Relaxed structures: Fm-3m KCl(110) on P212121 Ag2SiO3(011)

2 cells of KCl(110) on 1 of Ag2SiO3(011), with [1-10] along [100]; the film is strained by +3.1% and −2.5% in the plane and −1.1% along its normal. The learned potential PET-MAD placed the film on the substrate, for up to three pairs of terminations. DFT then relaxed up to 6 Å on each side of the interface, with the rest of the substrate held and the rest of the film rigid, and the same atoms of each slab alone.

The interface (32 Ag, 18 Cl, 18 K, 48 O and 16 Si atoms), relaxed in r2SCAN+rVV10:
132
Lattice="4.551 0 0 0 12.1664 0 0 0 53.76" pbc="T T F"
Ag 0.287 8.115 6.537
Ag 4.371 3.546 6.563
O 4.254 0.268 6.799
O 0.191 6.083 6.9
O 0.984 10.034 6.862
Ag 2.677 1.463 7.353
Si 0.278 11.234 7.669
Ag 2.411 8.595 8.049
O 1.278 2.842 8.177
O 3 4.776 8.164
Si 4.192 5.878 8.392
O 3.707 10.571 8.725
O 1.406 11.855 8.737
Si 1.903 4.03 9.102
O 3.62 7.138 9.247
O 0.741 5.157 9.399
Ag 4.427 1.774 9.568
Si 2.536 11.179 9.714
Ag 0.465 8.568 10.178
O 2.537 3.501 10.467
O 3.203 0.213 10.589
O 1.936 10.04 10.672
Ag 2.399 6.651 11.19
Ag 1.829 1.544 11.623
Ag 4.105 4.401 11.626
Ag 0.098 11.482 12.002
O 4.137 8.018 12.472
O 0.928 5.716 12.725
O 0.414 2.526 12.888
Ag 2.722 9.54 12.968
Si 0.231 6.968 13.498
O 3.176 0.788 13.841
Ag 2.177 4.149 13.78
O 1.348 11.019 13.834
Si 4.32 1.916 14.223
O 1.375 7.709 14.43
O 3.651 6.378 14.544
Si 2.044 0.004 14.751
O 0.9 1.132 15.132
O 3.623 3.067 15.139
Ag 4.453 9.937 15.194
Si 2.507 7.118 15.476
Ag 0.446 4.546 16.005
O 2.69 11.56 16.086
O 3.203 8.37 16.248
O 1.861 6.069 16.501
Ag 2.374 2.605 16.971
Ag 1.829 9.686 17.348
Ag 4.105 0.376 17.35
Ag 0.098 7.457 17.727
O 4.137 3.993 18.196
O 0.928 1.691 18.449
O 0.414 10.668 18.612
Ag 2.722 5.515 18.692
Si 0.231 2.943 19.222
Ag 2.177 0.124 19.504
O 1.348 6.995 19.558
O 3.176 8.93 19.565
Si 4.32 10.058 19.947
O 1.375 3.684 20.154
O 3.651 2.353 20.268
Si 2.044 8.146 20.475
Ag 4.453 5.913 20.918
O 0.9 9.273 20.857
O 3.623 11.209 20.863
Si 2.507 3.093 21.2
Ag 0.446 0.521 21.729
O 2.69 7.536 21.81
O 3.203 4.346 21.973
O 1.861 2.044 22.226
Ag 2.374 10.746 22.695
Ag 1.829 5.661 23.072
Ag 4.105 8.518 23.074
Ag 0.099 3.437 23.56
O 4.058 0.126 23.927
O 0.841 9.949 24.078
O 0.278 6.533 24.28
Ag 2.608 1.625 24.535
Si 0.132 11.172 24.887
Ag 2.061 8.239 24.967
O 3.049 4.897 25.399
O 1.235 3.033 25.574
Si 4.19 6.051 25.674
O 3.516 10.485 25.831
O 1.263 11.822 25.892
Si 1.921 4.254 26.43
O 3.466 7.288 26.448
Ag 4.416 1.766 26.734
O 0.767 5.416 26.677
Si 2.436 11.193 26.878
Ag 0.323 8.796 27.097
O 3.205 0.194 27.662
O 2.52 3.904 27.861
O 1.852 10.078 27.877
Ag 2.345 7.488 28.448
Ag 2.067 1.844 28.676
K 0.067 4.621 29.368
K 4.481 10.91 29.68
Cl 0.134 7.658 29.86
Cl 0.071 1.73 30.199
Cl 2.36 4.775 31.835
Cl 2.289 10.828 31.949
K 2.371 7.785 32.084
K 2.35 1.739 32.214
K 0.082 4.763 34.076
Cl 0.084 7.805 34.186
K 0.05 10.847 34.155
Cl 0.074 1.722 34.276
K 2.348 1.722 36.352
Cl 2.348 4.763 36.352
K 2.348 7.805 36.352
Cl 2.348 10.846 36.352
Cl 0.072 1.722 38.534
K 0.072 4.763 38.534
Cl 0.072 7.805 38.534
K 0.072 10.846 38.534
K 2.348 1.722 40.715
Cl 2.348 4.763 40.715
K 2.348 7.805 40.715
Cl 2.348 10.846 40.715
Cl 0.072 1.722 42.897
K 0.072 4.763 42.897
Cl 0.072 7.805 42.897
K 0.072 10.846 42.897
K 2.353 1.723 45.111
Cl 2.346 4.766 45.096
K 2.353 7.806 45.111
Cl 2.346 10.849 45.096
K 0.069 4.761 47.147
K 0.069 10.845 47.147
Cl 0.08 1.72 47.205
Cl 0.08 7.804 47.205

The strained slab of Fm-3m KCl(110) alone (18 Cl and 18 K atoms), relaxed in r2SCAN+rVV10:
36
Lattice="4.551 0 0 0 12.1664 0 0 0 30.72" pbc="T T F"
Cl 0.075 1.73 6.693
Cl 0.08 7.814 6.69
K 0.074 4.772 6.771
K 0.075 10.858 6.773
K 2.35 1.733 8.784
Cl 2.35 4.775 8.828
K 2.353 7.817 8.779
Cl 2.352 10.857 8.827
Cl 0.077 1.726 11
K 0.072 4.767 11.029
Cl 0.075 7.811 11
K 0.076 10.85 11.03
K 2.353 1.721 13.178
Cl 2.353 4.763 13.178
K 2.353 7.804 13.178
Cl 2.353 10.846 13.178
Cl 0.077 1.721 15.359
K 0.077 4.763 15.359
Cl 0.077 7.804 15.359
K 0.077 10.846 15.359
K 2.353 1.721 17.541
Cl 2.353 4.763 17.541
K 2.353 7.804 17.541
Cl 2.353 10.846 17.541
Cl 0.077 1.721 19.723
K 0.077 4.763 19.723
Cl 0.077 7.804 19.723
K 0.077 10.846 19.723
K 2.358 1.722 21.936
Cl 2.351 4.765 21.921
K 2.358 7.806 21.936
Cl 2.351 10.848 21.921
Cl 0.085 1.72 24.03
K 0.074 4.761 23.973
Cl 0.085 7.803 24.03
K 0.074 10.844 23.973

The interface (32 Ag, 18 Cl, 18 K, 48 O and 16 Si atoms), relaxed in r2SCAN+rVV10:
132
Lattice="4.551 0 0 0 12.1664 0 0 0 56" pbc="T T F"
Ag 2.48 10.631 7.253
Ag 2.22 6.231 7.465
O 0.06 6.269 7.923
O 4.108 11.939 7.896
O 0.822 9.606 8.195
Ag 2.729 1.306 8.511
Si 0.183 10.886 8.958
O 3.141 4.556 9.175
Ag 2.147 8.26 9.297
O 1.329 2.659 9.364
Si 4.229 5.767 9.408
O 1.307 11.644 9.896
O 3.595 10.332 10.026
Si 1.986 3.905 10.141
O 0.882 5.129 10.323
O 3.561 6.944 10.347
Ag 4.419 1.723 10.712
Si 2.433 11.062 10.951
Ag 0.338 8.42 11.412
O 2.575 3.521 11.589
O 3.132 0.151 11.706
O 1.778 9.99 11.94
Ag 2.326 6.505 12.239
Ag 1.829 1.544 12.769
Ag 4.105 4.401 12.771
Ag 0.098 11.482 13.148
O 4.137 8.018 13.617
O 0.928 5.716 13.87
O 0.414 2.526 14.033
Ag 2.722 9.54 14.114
Si 0.231 6.968 14.643
Ag 2.177 4.149 14.925
O 3.176 0.788 14.986
O 1.348 11.019 14.98
Si 4.32 1.916 15.368
O 1.375 7.709 15.575
O 3.651 6.378 15.689
Si 2.044 0.004 15.896
O 0.9 1.132 16.278
O 3.623 3.067 16.285
Ag 4.453 9.937 16.339
Si 2.507 7.118 16.621
Ag 0.446 4.546 17.151
O 2.69 11.56 17.231
O 3.203 8.37 17.394
O 1.861 6.069 17.647
Ag 2.374 2.605 18.116
Ag 4.105 0.376 18.496
Ag 1.829 9.686 18.493
Ag 0.098 7.457 18.872
O 4.137 3.993 19.342
O 0.928 1.691 19.595
Ag 2.722 5.515 19.838
O 0.414 10.668 19.758
Si 0.231 2.943 20.367
Ag 2.177 0.124 20.649
O 1.348 6.995 20.704
O 3.176 8.93 20.711
Si 4.32 10.058 21.092
O 1.375 3.684 21.299
O 3.651 2.353 21.413
Si 2.044 8.146 21.621
O 0.9 9.273 22.002
O 3.623 11.209 22.009
Ag 4.453 5.913 22.064
Si 2.507 3.093 22.346
Ag 0.446 0.521 22.875
O 2.69 7.536 22.955
O 3.203 4.346 23.118
O 1.861 2.044 23.371
Ag 2.374 10.746 23.841
Ag 1.829 5.661 24.217
Ag 4.105 8.518 24.22
Ag 0.113 3.43 24.662
O 4.073 0.04 25.033
O 0.871 9.897 25.326
O 0.419 6.651 25.475
Ag 2.662 1.549 25.596
Si 0.147 11.153 26.064
Ag 2.193 8.248 26.291
O 3.202 4.913 26.458
O 1.353 2.993 26.589
Si 4.33 6.069 26.829
O 1.253 11.898 27.04
O 3.531 10.571 27.076
Si 2.078 4.187 27.432
O 0.928 5.324 27.748
O 3.606 7.199 27.737
Ag 4.332 1.92 27.825
Si 2.396 11.27 28.055
Ag 0.349 8.721 28.355
O 2.755 3.66 28.79
O 3.041 0.342 28.878
O 1.76 10.132 29.003
Ag 4.224 4.827 29.869
Ag 0.079 11.799 30.109
K 2.082 2.329 30.917
K 2.016 8.621 31.158
Cl 1.458 5.553 31.355
Cl 1.683 11.603 31.892
Cl 4.07 2.485 33.344
Cl 4.097 8.567 33.43
K 3.865 5.511 33.527
K 3.972 11.626 33.812
K 1.734 2.496 35.602
Cl 1.655 5.529 35.697
K 1.745 8.562 35.661
Cl 1.703 11.614 35.849
Cl 3.982 2.488 37.881
K 3.982 5.529 37.881
Cl 3.982 8.571 37.881
K 3.982 11.613 37.881
K 1.706 2.488 40.062
Cl 1.706 5.529 40.062
K 1.706 8.571 40.062
Cl 1.706 11.613 40.062
Cl 3.982 2.488 42.244
K 3.982 5.529 42.244
Cl 3.982 8.571 42.244
K 3.982 11.613 42.244
K 1.706 2.488 44.426
Cl 1.706 5.529 44.426
K 1.706 8.571 44.426
Cl 1.706 11.613 44.426
Cl 3.98 2.49 46.624
K 3.987 5.531 46.639
Cl 3.98 8.573 46.624
K 3.987 11.614 46.639
K 1.703 2.486 48.676
Cl 1.714 5.528 48.733
K 1.703 8.569 48.676
Cl 1.714 11.611 48.733

The interface (32 Ag, 18 Cl, 18 K, 48 O and 16 Si atoms), relaxed in r2SCAN+rVV10:
132
Lattice="4.551 0 0 0 12.1664 0 0 0 56" pbc="T T F"
Ag 2.529 10.782 7.256
Ag 3.874 8.224 7.443
O 4.176 12.051 7.883
O 0.881 9.734 8.117
O 0.366 6.529 8.325
Ag 2.805 1.415 8.489
Si 0.221 10.983 8.953
O 3.14 4.727 9.237
O 1.389 2.723 9.324
Ag 1.955 7.893 9.343
Si 4.272 5.831 9.618
O 1.353 11.684 9.901
O 3.623 10.373 9.965
Si 2.04 3.94 10.158
O 0.867 5.055 10.519
O 3.608 6.971 10.614
Ag 4.46 1.817 10.725
Si 2.488 11.086 10.945
Ag 0.367 8.505 11.498
O 2.687 3.428 11.553
O 3.18 0.166 11.719
O 1.847 10.011 11.936
Ag 2.305 6.508 12.353
Ag 1.829 1.544 12.817
Ag 4.105 4.401 12.819
Ag 0.098 11.482 13.196
O 4.137 8.018 13.666
O 0.928 5.716 13.918
O 0.414 2.526 14.081
Ag 2.722 9.54 14.162
Si 0.231 6.968 14.691
O 3.176 0.788 15.035
Ag 2.177 4.149 14.973
O 1.348 11.019 15.028
Si 4.32 1.916 15.416
O 1.375 7.709 15.623
O 3.651 6.378 15.737
Si 2.044 0.004 15.944
O 0.9 1.132 16.326
O 3.623 3.067 16.333
Ag 4.453 9.937 16.387
Si 2.507 7.118 16.669
Ag 0.446 4.546 17.199
O 2.69 11.56 17.279
O 3.203 8.37 17.442
O 1.861 6.069 17.695
Ag 2.374 2.605 18.165
Ag 4.105 0.376 18.544
Ag 1.829 9.686 18.541
Ag 0.098 7.457 18.921
O 4.137 3.993 19.39
O 0.928 1.691 19.643
O 0.414 10.668 19.806
Ag 2.722 5.515 19.886
Si 0.231 2.943 20.416
Ag 2.177 0.124 20.697
O 1.348 6.995 20.752
O 3.176 8.93 20.759
Si 4.32 10.058 21.14
O 1.375 3.684 21.348
O 3.651 2.353 21.462
Si 2.044 8.146 21.669
Ag 4.453 5.913 22.112
O 0.9 9.273 22.05
O 3.623 11.209 22.057
Si 2.507 3.093 22.394
Ag 0.446 0.521 22.923
O 2.69 7.536 23.004
O 3.203 4.346 23.166
O 1.861 2.044 23.419
Ag 2.374 10.746 23.889
Ag 1.829 5.661 24.265
Ag 4.105 8.518 24.268
Ag 0.101 3.522 24.735
O 4.039 0.009 25.078
O 0.881 9.876 25.374
O 0.488 6.704 25.538
Ag 2.691 1.633 25.601
Si 0.188 11.154 26.088
O 3.196 5.082 26.541
Ag 2.19 8.364 26.456
O 1.412 3.151 26.61
Si 4.355 6.212 26.907
O 1.36 11.939 26.947
O 3.656 10.625 27.224
Si 2.079 4.353 27.505
Ag 4.408 2.124 27.761
O 3.682 7.397 27.765
O 0.897 5.433 27.873
Si 2.493 11.448 28.029
O 3.098 0.609 28.738
Ag 0.501 8.778 28.739
O 2.769 3.859 28.868
O 1.826 10.51 29.177
Ag 0.46 12.124 29.811
Ag 1.835 2.287 30.017
K 4.477 5.066 30.45
Cl 4.33 7.91 31.337
Cl 4.301 1.775 31.474
K 3.149 10.524 31.45
Cl 1.789 4.694 33.272
K 1.845 7.709 33.491
Cl 1.309 10.865 33.638
K 1.818 1.723 33.689
K 4.023 4.744 35.536
Cl 4.012 7.77 35.705
Cl 4.013 1.695 35.766
K 3.812 10.799 35.783
K 1.67 1.688 37.889
Cl 1.67 4.729 37.889
K 1.67 7.771 37.889
Cl 1.67 10.813 37.889
Cl 3.946 1.688 40.07
K 3.946 4.729 40.07
Cl 3.946 7.771 40.07
K 3.946 10.813 40.07
K 1.67 1.688 42.252
Cl 1.67 4.729 42.252
K 1.67 7.771 42.252
Cl 1.67 10.813 42.252
Cl 3.946 1.688 44.434
K 3.946 4.729 44.434
Cl 3.946 7.771 44.434
K 3.946 10.813 44.434
K 1.675 1.689 46.648
Cl 1.669 4.732 46.633
K 1.675 7.772 46.648
Cl 1.669 10.815 46.633
Cl 3.953 1.687 48.741
K 3.942 4.728 48.684
Cl 3.953 7.77 48.741
K 3.942 10.811 48.684
